Relaxed structures: C2/m CuAl(001) on P-6m2 WC(10-10)

1 cell of CuAl(001) on 3 of WC(10-10), with [010] along [1-213]; the film is strained by +2.6% and −0.7% in the plane and −0.7% along its normal. The learned potential PET-MAD placed the film on the substrate, for up to three pairs of terminations. DFT then relaxed up to 6 Å on each side of the interface, with the rest of the substrate held and the rest of the film rigid, and the same atoms of each slab alone.

The interface (15 Al, 15 C, 15 Cu and 15 W atoms), relaxed in r2SCAN+rVV10:
60
Lattice="2.8329 2.9049 0 -5.6658 2.9049 0 0 0 40.96" pbc="T T F"
W -2.835 2.904 6.657
W -0.002 2.904 6.657
W 2.83 2.904 6.657
C -1.42 1.452 7.383
C 1.413 1.452 7.383
C -1.42 4.357 7.383
W -0.001 1.452 9.088
W -2.834 4.357 9.088
W -0.001 4.357 9.088
C -4.254 2.905 9.944
C -1.421 2.905 9.944
C 1.411 2.905 9.944
W 0 0 11.618
W -2.833 2.905 11.618
W 0 2.905 11.618
C -1.416 1.452 12.456
C 1.416 1.452 12.456
C -1.416 4.357 12.456
W -2.833 1.454 14.133
W 0 1.452 14.132
W -2.833 4.356 14.132
C -4.25 2.904 14.971
C -1.416 2.906 14.972
C 1.417 2.904 14.973
W 0.002 0.02 16.648
W -2.832 2.902 16.642
W -0.001 2.882 16.648
C -1.421 1.437 17.44
C 1.423 1.465 17.446
C -1.415 4.358 17.471
Al 0.067 4.247 19.025
Al -2.884 4.465 19.009
Cu -0.001 1.461 19.057
Cu -4.141 2.82 20.558
Cu -1.512 3 20.564
Al -0.046 1.511 21.682
Al -2.866 4.418 21.941
Al -2.836 1.463 22.177
Cu 1.468 2.871 23.383
Cu -4.454 3.135 23.41
Cu -2.904 1.54 24.719
Al -0.463 1.948 24.687
Al -2.515 4.042 24.749
Cu 1.497 2.851 25.988
Cu -4.434 3.095 26.063
Al -2.938 1.59 27.284
Al -0.1 1.57 27.503
Al -2.929 4.452 27.726
Cu -1.43 2.949 28.943
Cu 1.138 3.192 29.02
Al 0.276 1.175 30.325
Al -3.361 2.011 30.263
Cu -2.962 4.498 30.274
Cu -1.409 2.908 31.526
Cu 1.15 3.183 31.535
Al -3.064 4.601 32.835
Al -2.871 1.497 33.18
Al -0.154 1.628 33.275
Cu -4.316 2.97 34.289
Cu -1.763 3.26 34.347

The strained slab of C2/m CuAl(001) alone (15 Al and 15 Cu atoms), relaxed in r2SCAN+rVV10:
30
Lattice="2.8329 2.9049 0 -5.6658 2.9049 0 0 0 28.8" pbc="T T F"
Cu 0.055 1.425 6.873
Al -3.221 4.79 6.873
Al 0.508 3.854 7.044
Cu -4.049 2.727 7.964
Cu -1.528 3.038 8.033
Al -0.034 1.514 9.333
Al -2.84 4.384 9.565
Al -2.852 1.506 9.807
Cu 1.472 2.867 11.001
Cu -4.46 3.131 11.049
Cu -2.892 1.524 12.326
Al -0.452 1.931 12.294
Al -2.503 4.025 12.357
Cu 1.508 2.834 13.596
Cu -4.423 3.078 13.671
Al -2.926 1.573 14.891
Al -0.089 1.553 15.11
Al -2.918 4.436 15.334
Cu -1.418 2.932 16.551
Cu 1.15 3.175 16.627
Al 0.288 1.158 17.932
Al -3.349 1.994 17.871
Cu -2.95 4.481 17.882
Cu -1.397 2.891 19.133
Cu 1.161 3.166 19.142
Al -3.052 4.584 20.443
Al -2.859 1.48 20.787
Al -0.142 1.611 20.883
Cu -4.305 2.953 21.897
Cu -1.751 3.243 21.955

The interface (15 Al, 15 C, 15 Cu and 15 W atoms), relaxed in r2SCAN+rVV10:
60
Lattice="2.8329 2.9049 0 -5.6658 2.9049 0 0 0 40.96" pbc="T T F"
W -2.835 2.904 6.767
W -0.002 2.904 6.767
W 2.83 2.904 6.767
C -1.42 1.452 7.493
C 1.413 1.452 7.493
C -1.42 4.357 7.493
W -0.001 1.452 9.198
W -2.834 4.357 9.198
W -0.001 4.357 9.198
C -4.254 2.905 10.054
C -1.421 2.905 10.054
C 1.411 2.905 10.054
W 0 0 11.728
W -2.833 2.905 11.728
W 0 2.905 11.728
C -1.416 1.452 12.567
C 1.416 1.452 12.567
C -1.416 4.357 12.567
W -2.833 1.453 14.249
W -0.002 1.455 14.24
W -2.831 4.356 14.24
C -4.239 2.908 15.065
C -1.416 2.905 15.093
C 1.405 2.903 15.067
W -2.832 5.807 16.704
W -2.832 2.908 16.781
W -0.003 2.901 16.778
C -1.423 1.393 17.511
C -4.249 4.355 17.453
C -1.409 4.419 17.505
Cu 1.505 2.85 19.031
Cu -4.366 2.95 19.037
Al -0.067 4.39 20.12
Al -0.076 1.53 20.341
Al -2.863 4.346 20.605
Cu -1.397 2.842 21.848
Cu 1.178 3.125 21.869
Al -3.338 1.932 23.114
Al 0.281 1.115 23.188
Cu -2.947 4.43 23.153
Cu -1.382 2.834 24.423
Cu 1.186 3.078 24.497
Al -2.984 4.478 25.718
Al -2.979 1.553 25.937
Al -0.142 1.531 26.16
Cu -4.308 2.932 27.377
Cu -1.74 3.175 27.454
Cu -0.17 1.578 28.724
Al -3.395 4.891 28.691
Al 0.219 4.08 28.754
Cu -4.27 2.878 29.995
Cu -1.711 3.15 30.041
Al -0.215 1.595 31.227
Al -3.058 4.53 31.479
Al -3.033 1.599 31.72
Cu 1.303 2.958 33.004
Cu -4.69 3.288 33.069
Al -0.734 2.142 34.025
Cu -3.119 1.674 34.18
Al -2.688 4.131 34.203

The strained slab of C2/m CuAl(001) alone (15 Al and 15 Cu atoms), relaxed in r2SCAN+rVV10:
30
Lattice="2.8329 2.9049 0 -5.6658 2.9049 0 0 0 28.8" pbc="T T F"
Cu 1.553 2.755 6.872
Cu -4.434 3.084 6.92
Al -2.909 1.498 7.92
Al -0.247 1.693 7.952
Al -2.805 4.301 8.34
Cu 1.208 3.1 9.65
Cu -1.37 2.846 9.671
Al 0.297 1.124 10.924
Al -3.329 1.95 10.858
Cu -2.93 4.443 10.915
Cu -1.367 2.848 12.177
Cu 1.2 3.091 12.252
Al -2.969 4.491 13.472
Al -2.965 1.566 13.691
Al -0.128 1.544 13.915
Cu -4.294 2.945 15.132
Cu -1.726 3.188 15.208
Al -3.381 4.904 16.446
Cu -0.156 1.592 16.478
Al 0.233 4.093 16.508
Cu -4.256 2.891 17.749
Cu -1.697 3.163 17.796
Al -0.2 1.608 18.981
Al -3.043 4.543 19.233
Al -3.018 1.612 19.474
Cu 1.318 2.971 20.758
Cu -4.675 3.301 20.823
Al -0.719 2.155 21.779
Cu -3.105 1.687 21.934
Al -2.673 4.144 21.957

The interface (15 Al, 15 C, 15 Cu and 15 W atoms), relaxed in r2SCAN+rVV10:
60
Lattice="2.8329 2.9049 0 -5.6658 2.9049 0 0 0 40.96" pbc="T T F"
W -2.835 2.904 6.774
W -0.002 2.904 6.774
W 2.83 2.904 6.774
C -1.42 1.452 7.5
C 1.413 1.452 7.5
C -1.42 4.357 7.5
W -0.001 1.452 9.205
W -2.834 4.357 9.205
W -0.001 4.357 9.205
C -4.254 2.905 10.061
C -1.421 2.905 10.061
C 1.411 2.905 10.061
W 0 0 11.735
W -2.833 2.905 11.735
W 0 2.905 11.735
C -1.416 1.452 12.574
C 1.416 1.452 12.574
C -1.416 4.357 12.574
W -2.833 4.362 14.247
W 0 4.352 14.248
W 0 1.453 14.252
C -4.254 2.906 15.081
C -1.411 2.904 15.083
C 1.416 2.905 15.1
W -2.833 2.906 16.733
W -0.003 0.009 16.788
W 0.006 2.896 16.799
C -1.465 1.457 17.509
C -4.194 4.353 17.495
C -1.418 4.36 17.461
Cu -2.738 4.253 19.029
Cu -2.935 1.568 19.055
Al -1.001 2.466 20.246
Al -4.662 3.335 20.218
Cu 1.424 2.897 20.307
Cu -2.689 4.2 21.523
Cu -2.935 1.553 21.576
Al 1.372 2.935 22.845
Al -4.284 2.927 23.031
Al -1.431 2.916 23.259
Cu 0.055 1.394 24.483
Cu -3.043 4.543 24.56
Cu -1.473 2.946 25.829
Al 0.968 3.353 25.797
Al -3.917 2.542 25.86
Cu 0.095 1.352 27.099
Cu -3.003 4.5 27.174
Al -1.507 2.995 28.395
Al 1.331 2.975 28.613
Al -4.331 2.953 28.837
Cu -0.273 1.704 30.088
Cu 0.002 4.344 30.054
Cu -4.379 3.012 31.341
Al 1.683 2.6 31.405
Al -1.933 3.42 31.364
Cu -0.26 1.683 32.71
Cu 0.015 4.33 32.674
Al -4.374 3.002 33.895
Al -1.625 3.109 34.243
Al 1.362 2.918 34.255

The strained slab of C2/m CuAl(001) alone (15 Al and 15 Cu atoms), relaxed in r2SCAN+rVV10:
30
Lattice="2.8329 2.9049 0 -5.6658 2.9049 0 0 0 28.8" pbc="T T F"
Cu -3.046 1.676 6.841
Cu -2.577 4.087 6.819
Al -4.663 3.323 7.826
Al -0.985 2.465 7.875
Cu 1.433 2.886 8.013
Cu -2.924 1.545 9.333
Cu -2.702 4.21 9.303
Al 1.378 2.943 10.542
Al -4.307 2.946 10.71
Al -1.414 2.902 10.942
Cu 0.051 1.4 12.178
Cu -3.046 4.548 12.254
Cu -1.476 2.952 13.524
Al 0.964 3.359 13.492
Al -3.92 2.548 13.554
Cu 0.091 1.357 14.794
Cu -3.007 4.506 14.868
Al -1.511 3.001 16.089
Al 1.327 2.981 16.308
Al -4.335 2.959 16.532
Cu -0.002 4.35 17.749
Cu -0.276 1.71 17.782
Cu -4.383 3.018 19.035
Al 1.679 2.606 19.099
Al -1.936 3.426 19.058
Cu -0.264 1.689 20.405
Cu 0.012 4.336 20.368
Al -4.377 3.007 21.59
Al 1.358 2.924 21.95
Al -1.629 3.115 21.938
